Relaxed structures: Pm-3m NbIr3(110) on I4/mmm Bi2O2Se(103)

3 cells of NbIr3(110) on 2 of Bi2O2Se(103), with [001] along [010]; the film is strained by +2.4% and −0.1% in the plane and −0.2% along its normal. The learned potential PET-MAD placed the film on the substrate, for up to three pairs of terminations. DFT then relaxed up to 6 Å on each side of the interface, with the rest of the substrate held and the rest of the film rigid, and the same atoms of each slab alone.

The strained slab of Pm-3m NbIr3(110) alone (45 Ir and 15 Nb atoms), relaxed in r2SCAN+rVV10:
60
Lattice="3.8845 0 0 0 16.8887 0 0 0 25.6" pbc="T T F"
Ir 0.511 1.05 6.778
Ir 0.511 3.781 6.779
Ir 0.511 6.68 6.778
Ir 0.511 9.411 6.778
Ir 0.511 12.309 6.778
Ir 0.511 15.04 6.779
Nb 2.453 2.417 7.96
Ir 2.453 5.231 8.047
Nb 2.453 8.046 7.96
Ir 2.453 10.86 8.047
Nb 2.453 13.676 7.96
Ir 2.453 16.49 8.047
Ir 0.511 0.996 9.418
Ir 0.511 3.836 9.419
Ir 0.511 6.625 9.418
Ir 0.511 9.465 9.419
Ir 0.511 12.255 9.418
Ir 0.511 15.095 9.419
Nb 2.453 5.231 10.743
Nb 2.453 10.86 10.743
Nb 2.453 16.49 10.743
Ir 2.453 2.415 10.773
Ir 2.453 8.045 10.773
Ir 2.453 13.674 10.773
Ir 0.511 1.008 12.121
Ir 0.51 3.822 12.126
Ir 0.511 6.637 12.121
Ir 0.51 9.451 12.126
Ir 0.511 12.267 12.121
Ir 0.51 15.081 12.126
Nb 2.453 2.414 13.495
Ir 2.453 5.23 13.495
Nb 2.453 8.044 13.495
Ir 2.453 10.859 13.495
Nb 2.453 13.673 13.495
Ir 2.453 16.489 13.495
Ir 0.511 1.006 14.87
Ir 0.512 3.82 14.868
Ir 0.511 6.636 14.87
Ir 0.512 9.45 14.868
Ir 0.511 12.265 14.87
Ir 0.512 15.079 14.868
Ir 2.452 2.413 16.245
Nb 2.452 5.23 16.237
Ir 2.452 8.042 16.245
Nb 2.452 10.86 16.237
Ir 2.452 13.672 16.245
Nb 2.452 16.489 16.237
Ir 0.511 1.024 17.684
Ir 0.511 3.798 17.686
Ir 0.511 6.654 17.684
Ir 0.511 9.428 17.686
Ir 0.511 12.284 17.684
Ir 0.511 15.057 17.686
Nb 2.454 2.416 18.819
Ir 2.454 5.223 18.818
Nb 2.454 8.046 18.819
Ir 2.454 10.852 18.818
Nb 2.454 13.675 18.819
Ir 2.454 16.482 18.818

The interface (32 Bi, 45 Ir, 15 Nb, 32 O and 16 Se atoms), relaxed in r2SCAN+rVV10:
140
Lattice="3.8845 0 0 0 16.8887 0 0 0 50.4" pbc="T T F"
O 1.914 6.685 7.64
O 3.856 15.13 7.64
Bi 1.919 4.446 8.169
Bi 3.861 12.89 8.169
Se 3.872 1.992 8.434
Se 1.93 10.436 8.434
Bi 3.804 7.522 8.473
Bi 1.862 15.966 8.473
O 3.864 5.377 8.978
O 1.922 13.822 8.978
O 1.933 4.138 10.364
O 3.875 12.583 10.364
Bi 1.938 1.848 10.767
Bi 3.88 10.293 10.767
Se 1.968 7.634 10.997
Se 0.026 16.078 10.997
Bi 3.873 4.982 11.317
Bi 1.931 13.427 11.317
O 3.877 2.798 11.785
O 1.934 11.242 11.785
O 1.942 1.405 13.149
O 0 9.85 13.149
Bi 0 7.597 13.684
Bi 1.942 16.041 13.684
Se 1.942 4.957 13.852
Se 0 13.402 13.852
Bi 0 2.318 14.019
Bi 1.942 10.763 14.019
O 0 0.065 14.555
O 1.942 8.509 14.555
O 0 7.169 15.96
O 1.942 15.614 15.96
Bi 0 4.916 16.496
Bi 1.942 13.361 16.496
Se 1.942 2.277 16.663
Se 0 10.721 16.663
Bi 1.942 8.082 16.831
Bi 0 16.527 16.831
O 1.942 5.829 17.366
O 0 14.274 17.366
O 0 4.489 18.772
O 1.942 12.933 18.772
Bi 0 2.236 19.308
Bi 1.942 10.68 19.308
Se 0 8.041 19.475
Se 1.942 16.485 19.475
Bi 1.942 5.402 19.642
Bi 0 13.846 19.642
O 1.942 3.149 20.178
O 0 11.593 20.178
O 0 1.809 21.584
O 1.942 10.253 21.584
Bi 1.942 8 22.119
Bi 0 16.444 22.119
Se 0 5.361 22.286
Se 1.942 13.805 22.286
Bi 1.942 2.721 22.454
Bi 0 11.166 22.454
O 1.942 0.469 22.989
O 0 8.913 22.989
O 1.94 7.615 24.415
O 3.877 16.041 24.394
Bi 3.867 13.853 24.882
Bi 1.932 5.414 25.026
Se 1.954 10.993 25.039
Se 3.871 2.474 25.075
Bi 1.953 0.288 25.202
Bi 3.855 8.653 25.184
O 3.872 6.299 25.756
O 1.936 14.623 25.803
O 3.877 13.273 27.131
O 1.931 5.264 27.231
Bi 3.873 5.951 28.035
Bi 0.122 11.027 28.002
Bi 1.896 14.062 27.961
Se 2.119 8.705 28.371
Se 3.677 16.422 28.455
O 2.075 12.008 28.709
O 3.653 3.877 28.812
Bi 1.417 1.863 28.891
Ir 3.331 0.913 30.621
Ir 3.28 12.158 30.582
Nb 3.341 3.857 30.658
Nb 3.225 9.299 30.667
Nb 3.32 14.999 30.719
Ir 3.281 6.598 30.84
Ir 1.375 2.352 31.937
Ir 1.345 5.138 31.936
Ir 1.319 10.79 31.91
Ir 1.332 13.612 31.858
Ir 1.373 16.404 31.95
Ir 1.317 7.996 31.962
Nb 3.302 0.949 33.312
Nb 3.286 12.191 33.298
Ir 3.296 14.989 33.344
Ir 3.293 3.744 33.386
Nb 3.29 6.557 33.404
Ir 3.284 9.399 33.354
Ir 1.352 2.331 34.699
Ir 1.351 5.152 34.719
Ir 1.347 7.986 34.711
Ir 1.342 10.799 34.693
Ir 1.351 13.598 34.698
Ir 1.345 16.402 34.701
Ir 3.29 0.937 36.079
Nb 3.29 3.751 36.079
Ir 3.29 6.567 36.079
Nb 3.29 9.381 36.079
Ir 3.29 12.197 36.079
Nb 3.29 15.01 36.079
Ir 1.349 5.16 37.449
Ir 1.349 10.789 37.449
Ir 1.349 16.419 37.449
Ir 1.348 2.344 37.453
Ir 1.348 7.974 37.453
Ir 1.348 13.603 37.453
Nb 3.291 0.94 38.844
Ir 3.291 3.753 38.809
Nb 3.291 6.569 38.844
Ir 3.291 9.383 38.809
Nb 3.291 12.199 38.844
Ir 3.291 15.012 38.809
Ir 1.347 2.346 40.172
Ir 1.349 5.156 40.173
Ir 1.347 7.975 40.172
Ir 1.349 10.785 40.173
Ir 1.347 13.605 40.172
Ir 1.349 16.415 40.173
Ir 3.293 0.938 41.529
Ir 3.293 6.568 41.529
Ir 3.293 12.197 41.529
Nb 3.292 3.758 41.646
Nb 3.292 9.388 41.646
Nb 3.292 15.017 41.646
Ir 1.351 2.367 42.793
Ir 1.349 5.14 42.796
Ir 1.351 7.997 42.793
Ir 1.349 10.77 42.796
Ir 1.351 13.626 42.793
Ir 1.349 16.399 42.796

The strained slab of Pm-3m NbIr3(110) alone (45 Ir and 15 Nb atoms), relaxed in r2SCAN+rVV10:
60
Lattice="3.8845 0 0 0 16.8887 0 0 0 25.6" pbc="T T F"
Ir 3.252 1.033 6.785
Nb 3.252 3.85 6.797
Ir 3.252 6.662 6.785
Nb 3.252 9.479 6.797
Ir 3.252 12.292 6.785
Nb 3.252 15.109 6.797
Ir 1.309 2.451 7.895
Ir 1.31 5.242 7.894
Ir 1.31 8.081 7.895
Ir 1.309 10.871 7.894
Ir 1.309 13.71 7.895
Ir 1.309 16.501 7.894
Ir 3.252 3.846 9.342
Ir 3.252 9.476 9.342
Ir 3.252 15.105 9.342
Nb 3.253 1.034 9.379
Nb 3.252 6.664 9.379
Nb 3.252 12.293 9.379
Ir 1.31 2.443 10.728
Ir 1.31 5.253 10.727
Ir 1.31 8.072 10.728
Ir 1.31 10.883 10.727
Ir 1.31 13.702 10.728
Ir 1.31 16.512 10.727
Ir 3.252 1.034 12.105
Nb 3.252 3.847 12.105
Ir 3.252 6.663 12.105
Nb 3.252 9.477 12.105
Ir 3.252 12.293 12.105
Nb 3.252 15.106 12.105
Ir 1.31 2.44 13.479
Ir 1.31 5.256 13.475
Ir 1.31 8.07 13.479
Ir 1.31 10.886 13.475
Ir 1.31 13.7 13.479
Ir 1.31 16.515 13.475
Ir 3.252 3.849 14.834
Ir 3.252 9.479 14.834
Ir 3.252 15.109 14.834
Nb 3.252 1.036 14.87
Nb 3.252 6.666 14.87
Nb 3.252 12.295 14.87
Ir 1.309 2.442 16.198
Ir 1.311 5.252 16.199
Ir 1.309 8.071 16.198
Ir 1.311 10.882 16.199
Ir 1.309 13.701 16.198
Ir 1.311 16.511 16.199
Ir 3.254 1.035 17.555
Ir 3.254 6.664 17.555
Ir 3.254 12.294 17.555
Nb 3.253 3.855 17.672
Nb 3.253 9.484 17.672
Nb 3.253 15.114 17.672
Ir 1.312 2.464 18.819
Ir 1.311 5.237 18.822
Ir 1.312 8.093 18.819
Ir 1.311 10.866 18.822
Ir 1.312 13.723 18.819
Ir 1.311 16.496 18.822
